Relaxed structures: P63/mmc VP(10-10) on P-4m2 AlGaAs2(100) [zincblende (110)]

6 cells of VP(10-10) on 5 of AlGaAs2(100), with [1-21-3] along [011]; the film is strained by +1.4% and −4.1% in the plane and +1.8% along its normal. The learned potential PET-MAD placed the film on the substrate, for up to three pairs of terminations. DFT then relaxed up to 6 Å on each side of the interface, with the rest of the substrate held and the rest of the film rigid, and the same atoms of each slab alone.

The interface (30 Al, 60 As, 30 Ga, 60 P and 60 V atoms), relaxed in r2SCAN+rVV10:
240
Lattice="3.9959 5.6719 0 -11.9877 11.3438 0 0 0 50.4" pbc="T T F"
As -2.001 4.082 6.802
As 1.995 4.082 6.802
As -9.993 9.754 6.802
As -5.997 9.754 6.802
As -2.001 9.754 6.802
Ga -3.999 5.254 7.494
Ga -0.003 5.254 7.494
Ga -7.995 10.925 7.494
Ga -3.999 10.925 7.494
Ga -7.995 16.597 7.494
Al -1.998 2.846 8.933
Al 1.998 2.847 8.933
Al -5.994 8.518 8.933
Al -1.998 8.518 8.933
Al -5.994 14.19 8.933
As -0.002 1.431 9.051
As -3.998 7.103 9.051
As -0.002 7.103 9.051
As -7.994 12.775 9.051
As -3.998 12.775 9.051
As -1.995 4.216 11.006
As 2.001 4.216 11.006
Ga -3.992 5.654 11.049
Ga 0.004 5.654 11.049
As -9.987 9.888 11.006
As -5.991 9.888 11.006
As -1.995 9.888 11.006
Ga -7.988 11.325 11.049
Ga -3.992 11.325 11.049
Ga -7.988 16.997 11.049
As 0 1.421 13.027
Al -1.998 2.836 13.027
Al 1.998 2.836 13.027
As -3.996 7.093 13.027
As 0 7.093 13.027
Al -5.994 8.508 13.027
Al -1.998 8.508 13.027
As -7.992 12.765 13.027
As -3.996 12.765 13.027
Al -5.994 14.18 13.027
Ga 0 0 15.025
As -1.998 4.251 15.025
As 1.998 4.251 15.025
Ga -3.996 5.672 15.025
Ga 0 5.672 15.025
As -9.99 9.923 15.025
As -5.994 9.923 15.025
As -1.998 9.923 15.025
Ga -7.992 11.344 15.025
Ga -3.996 11.344 15.025
As 0 1.421 17.023
Al -1.998 2.836 17.023
Al 1.998 2.836 17.023
As -3.996 7.093 17.023
As 0 7.093 17.023
Al -5.994 8.508 17.023
Al -1.998 8.508 17.023
As -7.992 12.765 17.023
As -3.996 12.765 17.023
Al -5.994 14.18 17.023
Ga 0 0 19.021
As -1.998 4.251 19.021
As 1.998 4.251 19.021
Ga -3.996 5.672 19.021
Ga 0 5.672 19.021
As -9.99 9.923 19.021
As -5.994 9.923 19.021
As -1.998 9.923 19.021
Ga -7.992 11.344 19.021
Ga -3.996 11.344 19.021
As 0 1.421 21.019
Al -1.998 2.836 21.019
Al 1.998 2.836 21.019
As -3.996 7.093 21.019
As 0 7.093 21.019
Al -5.994 8.508 21.019
Al -1.998 8.508 21.019
As -7.992 12.765 21.019
As -3.996 12.765 21.019
Al -5.994 14.18 21.019
Ga 0 0 23.017
As -1.998 4.251 23.017
As 1.998 4.251 23.017
Ga -3.996 5.672 23.017
Ga 0 5.672 23.017
As -9.99 9.923 23.017
As -5.994 9.923 23.017
As -1.998 9.923 23.017
Ga -7.992 11.344 23.017
Ga -3.996 11.344 23.017
Al -1.997 2.758 24.941
As -3.989 7.139 24.933
As 0.017 1.385 25.032
Al -5.999 8.525 24.985
Al -1.962 8.505 25.032
As -8.003 12.804 25.009
As -3.986 12.776 25.028
Al -5.981 14.188 25.026
Al 1.985 2.866 25.072
As 0 7.027 25.079
Ga -3.985 5.582 26.782
As -2.005 4.214 26.853
As -5.974 10.046 26.888
As -9.974 9.925 27.034
As -1.971 9.928 27.019
Ga -8.019 11.331 26.955
Ga -8.018 16.939 27.013
Ga -3.907 11.397 27.063
As 1.985 4.184 27.187
Ga -0.018 5.626 27.156
As -3.816 7.281 28.46
Al -2.283 2.742 28.745
Al -5.923 8.469 28.693
As -0.02 1.589 28.895
As -7.95 12.871 28.887
As -3.842 12.711 29.136
Al -5.814 14.272 29.094
As -0.266 6.992 29.208
Al -1.963 8.79 29.232
Al 1.992 3.094 29.488
P -5.207 9.581 30.637
P -2.554 3.991 30.666
P -3.893 6.761 30.679
P -7.815 15.342 30.651
P 2.781 6.66 30.788
P -6.622 12.456 30.802
V -4.55 11.727 31.55
V -0.604 3.157 31.711
V -4.54 4.633 31.699
V 2.169 4.573 31.68
V -1.864 6.058 31.683
V 0.788 7.438 31.657
V -5.885 7.498 31.697
V -3.239 8.897 31.713
V -8.557 13.17 31.735
V -5.949 14.603 31.734
V -7.173 10.317 31.758
V -11.235 11.713 31.782
P 1.417 2.499 32.545
P 0.142 5.292 32.521
P -7.912 8.198 32.505
P -1.211 8.183 32.508
P -2.569 11.026 32.507
P -9.201 11.033 32.559
P -3.22 5.348 33.446
P -1.9 2.487 33.468
P 3.439 5.324 33.505
P -4.557 8.166 33.472
P -5.866 11.035 33.455
P -7.225 13.852 33.49
V -6.565 8.889 34.35
V 0.11 1.791 34.391
V -1.22 4.63 34.355
V -5.229 6.045 34.363
V 1.425 6.037 34.391
V -2.545 7.465 34.361
V 0.1 8.888 34.363
V -10.534 10.311 34.412
V -3.875 10.302 34.368
V -7.877 11.717 34.395
V -5.21 13.145 34.388
V -9.234 14.553 34.387
P 0.766 3.919 35.323
P -0.561 6.76 35.321
P -8.543 9.593 35.329
P -1.888 9.593 35.318
P -9.879 12.428 35.329
P -3.224 12.429 35.317
P -2.557 3.92 36.216
P -3.889 6.756 36.216
P 2.771 6.756 36.216
P -5.221 9.592 36.216
P -6.552 12.428 36.216
P -7.884 15.264 36.216
V -0.559 3.212 37.152
V -4.554 4.63 37.153
V 2.106 4.63 37.153
V -1.891 6.048 37.152
V -5.886 7.466 37.153
V 0.774 7.466 37.153
V -3.223 8.884 37.152
V -7.218 10.302 37.153
V -11.215 11.72 37.152
V -4.555 11.72 37.152
V -8.55 13.138 37.153
V -5.887 14.556 37.152
P 1.438 2.502 38.089
P 0.106 5.338 38.089
P -7.885 8.174 38.089
P -1.226 8.174 38.089
P -9.217 11.01 38.089
P -2.557 11.01 38.089
P -1.89 2.502 38.966
P -3.222 5.338 38.966
P 3.438 5.338 38.966
P -4.554 8.174 38.966
P -5.886 11.01 38.966
P -7.218 13.846 38.966
V 0.09 1.785 39.9
V -1.242 4.621 39.9
V -5.203 6.055 39.901
V 1.456 6.055 39.901
V -2.574 7.457 39.9
V -6.535 8.891 39.901
V 0.124 8.891 39.901
V -10.566 10.293 39.9
V -3.906 10.293 39.9
V -7.867 11.727 39.901
V -5.238 13.129 39.9
V -9.199 14.563 39.901
P 0.774 3.921 40.769
P -0.558 6.756 40.769
P -8.549 9.592 40.769
P -1.89 9.593 40.769
P -9.881 12.428 40.769
P -3.222 12.428 40.769
P -2.555 3.921 41.808
P -3.888 6.757 41.808
P 2.772 6.757 41.808
P -5.219 9.593 41.808
P -6.551 12.428 41.808
P -7.883 15.264 41.808
V -0.475 3.245 42.55
V -4.635 4.596 42.55
V 2.025 4.596 42.55
V -1.807 6.081 42.55
V -5.967 7.431 42.55
V 0.693 7.431 42.55
V -3.139 8.917 42.55
V -7.299 10.267 42.55
V -11.13 11.753 42.55
V -4.471 11.753 42.55
V -8.631 13.103 42.55
V -5.802 14.589 42.55
P 1.441 2.503 43.664
P 0.109 5.339 43.664
P -7.883 8.175 43.664
P -1.223 8.175 43.664
P -9.215 11.011 43.664
P -2.555 11.011 43.664

The strained slab of P63/mmc VP(10-10) alone (60 P and 60 V atoms), relaxed in r2SCAN+rVV10:
120
Lattice="3.9959 5.6719 0 -11.9877 11.3438 0 0 0 26.88" pbc="T T F"
P -2.545 3.923 6.936
P -3.877 6.759 6.935
P 2.783 6.759 6.935
P -5.209 9.595 6.935
P -6.541 12.431 6.935
P -7.873 15.267 6.936
V -0.604 3.184 7.994
V -4.486 4.662 7.994
V 2.173 4.662 7.994
V -1.936 6.021 7.994
V -5.818 7.498 7.994
V 0.841 7.498 7.994
V -3.268 8.857 7.994
V -7.15 10.334 7.994
V -11.26 11.692 7.994
V -4.6 11.692 7.994
V -8.482 13.17 7.994
V -5.932 14.528 7.994
P 1.45 2.505 8.79
P 0.119 5.341 8.79
P -7.873 8.177 8.79
P -1.213 8.177 8.79
P -9.205 11.013 8.79
P -2.545 11.013 8.79
P -1.879 2.505 9.764
P -3.211 5.341 9.764
P 3.448 5.341 9.764
P -4.543 8.177 9.764
P -5.875 11.013 9.764
P -7.207 13.849 9.764
V 0.13 1.802 10.675
V -1.202 4.639 10.675
V -5.221 6.044 10.675
V 1.439 6.044 10.675
V -2.534 7.474 10.675
V -6.553 8.88 10.675
V 0.107 8.88 10.675
V -10.525 10.31 10.675
V -3.866 10.31 10.675
V -7.885 11.716 10.675
V -5.198 13.146 10.675
V -9.217 14.552 10.675
P 0.785 3.923 11.608
P -0.547 6.759 11.608
P -8.539 9.595 11.608
P -1.879 9.595 11.608
P -9.871 12.431 11.608
P -3.211 12.431 11.608
P -2.545 3.923 12.505
P -3.877 6.759 12.505
P 2.782 6.759 12.505
P -5.21 9.595 12.505
P -6.541 12.431 12.505
P -7.873 15.267 12.505
V -0.548 3.215 13.44
V -4.543 4.633 13.441
V 2.117 4.633 13.441
V -1.88 6.051 13.44
V -5.875 7.469 13.441
V 0.785 7.469 13.441
V -3.212 8.887 13.44
V -7.207 10.305 13.441
V -11.204 11.723 13.44
V -4.544 11.723 13.44
V -8.539 13.141 13.441
V -5.876 14.559 13.44
P 1.45 2.505 14.377
P 0.118 5.341 14.377
P -7.874 8.177 14.377
P -1.214 8.177 14.377
P -9.206 11.013 14.377
P -2.546 11.013 14.377
P -1.879 2.505 15.254
P -3.211 5.341 15.254
P 3.449 5.341 15.254
P -4.543 8.177 15.254
P -5.875 11.013 15.254
P -7.207 13.849 15.254
V 0.101 1.788 16.188
V -1.231 4.624 16.188
V -5.192 6.058 16.189
V 1.468 6.058 16.189
V -2.563 7.46 16.188
V -6.524 8.894 16.189
V 0.136 8.894 16.189
V -10.555 10.296 16.188
V -3.895 10.296 16.188
V -7.856 11.73 16.189
V -5.227 13.132 16.188
V -9.188 14.566 16.189
P 0.785 3.923 17.057
P -0.547 6.759 17.057
P -8.538 9.595 17.057
P -1.879 9.595 17.057
P -9.87 12.431 17.057
P -3.21 12.431 17.057
P -2.544 3.923 18.097
P -3.876 6.759 18.097
P 2.784 6.759 18.097
P -5.208 9.595 18.097
P -6.54 12.431 18.097
P -7.872 15.267 18.097
V -0.463 3.248 18.839
V -4.624 4.598 18.838
V 2.036 4.598 18.838
V -1.795 6.084 18.839
V -5.956 7.434 18.838
V 0.704 7.434 18.838
V -3.127 8.92 18.839
V -7.288 10.27 18.838
V -11.119 11.756 18.839
V -4.459 11.755 18.839
V -8.62 13.106 18.838
V -5.791 14.591 18.839
P 1.452 2.506 19.953
P 0.12 5.342 19.953
P -7.872 8.178 19.953
P -1.212 8.178 19.953
P -9.204 11.014 19.953
P -2.544 11.014 19.953

The interface (30 Al, 60 As, 30 Ga, 60 P and 60 V atoms), relaxed in r2SCAN+rVV10:
240
Lattice="3.9959 5.6719 0 -11.9877 11.3438 0 0 0 50.4" pbc="T T F"
As -0.009 1.241 6.779
As -4.005 6.913 6.779
As -0.009 6.913 6.779
As -8.001 12.585 6.779
As -4.005 12.585 6.779
Al -2.006 2.427 7.436
Al -6.002 8.099 7.436
Al -2.006 8.099 7.436
Al -9.998 13.771 7.436
Al -6.002 13.771 7.436
Ga 0 0.022 8.926
Ga -3.996 5.694 8.926
Ga 0 5.694 8.926
Ga -7.992 11.366 8.926
Ga -3.996 11.366 8.926
As -1.999 4.26 9.018
As 1.997 4.26 9.018
As -9.991 9.932 9.018
As -5.995 9.932 9.018
As -1.999 9.932 9.018
As -0.003 1.405 10.993
Al -2 2.828 11.018
As -3.999 7.076 10.993
As -0.003 7.076 10.993
Al -5.996 8.499 11.018
Al -2 8.499 11.018
As -7.995 12.748 10.993
As -3.999 12.748 10.993
Al -9.992 14.171 11.018
Al -5.996 14.171 11.018
Ga 0 0 13.003
As -1.998 4.251 13.003
As 1.998 4.251 13.003
Ga -3.996 5.672 13.003
Ga 0 5.672 13.003
As -9.99 9.923 13.003
As -5.994 9.923 13.003
As -1.998 9.923 13.003
Ga -7.992 11.344 13.003
Ga -3.996 11.344 13.003
As 0 1.421 15.001
Al -1.998 2.836 15.001
Al 1.998 2.836 15.001
As -3.996 7.093 15.001
As 0 7.093 15.001
Al -5.994 8.508 15.001
Al -1.998 8.508 15.001
As -7.992 12.765 15.001
As -3.996 12.765 15.001
Al -5.994 14.18 15.001
Ga 0 0 16.999
As -1.998 4.251 16.999
As 1.998 4.251 16.999
Ga -3.996 5.672 16.999
Ga 0 5.672 16.999
As -9.99 9.923 16.999
As -5.994 9.923 16.999
As -1.998 9.923 16.999
Ga -7.992 11.344 16.999
Ga -3.996 11.344 16.999
As 0 1.421 18.997
Al -1.998 2.836 18.997
Al 1.998 2.836 18.997
As -3.996 7.093 18.997
As 0 7.093 18.997
Al -5.994 8.508 18.997
Al -1.998 8.508 18.997
As -7.992 12.765 18.997
As -3.996 12.765 18.997
Al -5.994 14.18 18.997
Ga 0 0 20.995
As -1.998 4.251 20.995
As 1.998 4.251 20.995
Ga -3.996 5.672 20.995
Ga 0 5.672 20.995
As -9.99 9.923 20.995
As -5.994 9.923 20.995
As -1.998 9.923 20.995
Ga -7.992 11.344 20.995
Ga -3.996 11.344 20.995
As 0 1.421 22.993
Al -1.998 2.836 22.993
Al 1.998 2.836 22.993
As -3.996 7.093 22.993
As 0 7.093 22.993
Al -5.994 8.508 22.993
Al -1.998 8.508 22.993
As -7.992 12.765 22.993
As -3.996 12.765 22.993
Al -5.994 14.18 22.993
As 2.002 4.328 24.905
Ga -7.972 11.259 24.893
As -1.995 4.241 25.027
Ga -3.985 5.673 25.008
Ga -0.023 5.685 24.957
As -9.977 9.878 25.039
As -5.974 9.867 25.021
As -1.998 9.934 25.006
Ga -4.001 11.339 25.021
Ga -11.941 11.353 25.009
As -7.973 12.812 26.73
Al -9.973 14.143 26.766
As 0.012 7.163 26.896
As 0.059 1.422 27.005
As -3.966 7.074 27.026
Al -6.013 8.401 27.01
Al -2.015 8.495 26.992
Al -1.915 2.83 27.051
As -4.018 12.685 27.104
Al -5.976 14.171 27.105
As 2.276 4.437 28.53
Ga -8.298 11.338 28.572
Ga 0.102 5.541 28.673
As -1.948 10.033 28.916
As -6.129 10.061 28.859
Ga -3.689 5.781 29.119
As -1.803 4.087 29.152
As -10.159 9.818 29.178
Ga 0.18 0.352 29.281
Ga -4.235 11.722 29.435
P 2.081 3.763 30.691
P 0.747 6.622 30.667
P -8.573 12.328 30.668
P -5.849 6.698 30.764
P -7.214 9.384 30.778
P -0.645 9.482 30.764
V -2.57 3.091 31.542
V 0.074 4.537 31.69
V 2.732 5.909 31.73
V -3.955 5.982 31.74
V -9.228 10.124 31.676
V -2.573 10.22 31.741
V -6.625 11.529 31.741
V -10.57 12.98 31.682
V -3.862 12.954 31.662
V -7.92 14.4 31.741
V -1.197 7.369 31.781
V -5.272 8.736 31.841
P -0.597 2.38 32.515
P -1.937 5.235 32.529
P -11.231 10.859 32.527
P -5.888 13.667 32.533
P -3.223 8.075 32.57
P -4.592 10.872 32.569
P -5.249 5.219 33.497
P 1.407 5.192 33.474
P -6.585 8.024 33.533
P 0.112 8.074 33.474
P -7.925 10.858 33.488
P -9.255 13.698 33.471
V 0.733 3.069 34.376
V -3.236 4.513 34.405
V -0.593 5.921 34.367
V -4.565 7.347 34.423
V 2.096 7.325 34.376
V -8.595 8.743 34.404
V -1.903 8.754 34.409
V -5.909 10.168 34.407
V -9.919 11.577 34.387
V -3.262 11.586 34.415
V -7.243 12.996 34.372
V -8.573 15.828 34.375
P 0.084 0.944 35.334
P -1.252 3.786 35.332
P -2.574 6.629 35.344
P -3.906 9.461 35.346
P -5.254 12.295 35.339
P -6.585 15.129 35.339
P 2.08 3.786 36.233
P -5.912 6.621 36.233
P 0.748 6.622 36.233
P -7.244 9.457 36.233
P -0.584 9.457 36.233
P -8.576 12.293 36.233
V -2.583 3.078 37.169
V 0.082 4.496 37.17
V -3.914 5.914 37.169
V 2.745 5.914 37.169
V -1.25 7.332 37.17
V -5.247 8.75 37.169
V -9.242 10.168 37.17
V -2.582 10.168 37.17
V -6.578 11.586 37.169
V -10.574 13.003 37.17
V -3.914 13.003 37.17
V -7.91 14.422 37.169
P -0.585 2.368 38.105
P -1.917 5.204 38.105
P -3.249 8.04 38.105
P -11.241 10.876 38.105
P -4.581 10.876 38.105
P -5.913 13.712 38.105
P -5.246 5.204 38.982
P 1.414 5.204 38.982
P -6.578 8.04 38.982
P 0.082 8.04 38.982
P -7.91 10.876 38.982
P -9.242 13.712 38.982
V 0.765 3.085 39.917
V -3.266 4.487 39.917
V -0.567 5.921 39.917
V -4.598 7.323 39.917
V 2.062 7.323 39.917
V -8.559 8.757 39.917
V -1.899 8.757 39.917
V -5.929 10.159 39.917
V -9.891 11.593 39.917
V -3.231 11.593 39.917
V -7.261 12.995 39.917
V -8.593 15.831 39.917
P 0.083 0.95 40.785
P -1.249 3.786 40.785
P -2.581 6.622 40.785
P -3.913 9.458 40.785
P -5.245 12.294 40.785
P -6.577 15.13 40.785
P 2.081 3.786 41.825
P -5.911 6.622 41.825
P 0.749 6.622 41.825
P -7.243 9.458 41.825
P -0.583 9.458 41.825
P -8.575 12.294 41.825
V -2.498 3.111 42.567
V 0.001 4.461 42.567
V -3.83 5.946 42.567
V 2.83 5.946 42.567
V -1.331 7.297 42.567
V -5.162 8.782 42.567
V -9.323 10.133 42.567
V -2.663 10.133 42.567
V -6.494 11.618 42.567
V -10.655 12.969 42.567
V -3.995 12.969 42.567
V -7.826 14.454 42.567
P -0.582 2.369 43.681
P -1.915 5.205 43.681
P -3.246 8.041 43.681
P -11.238 10.877 43.681
P -4.579 10.877 43.681
P -5.91 13.713 43.681
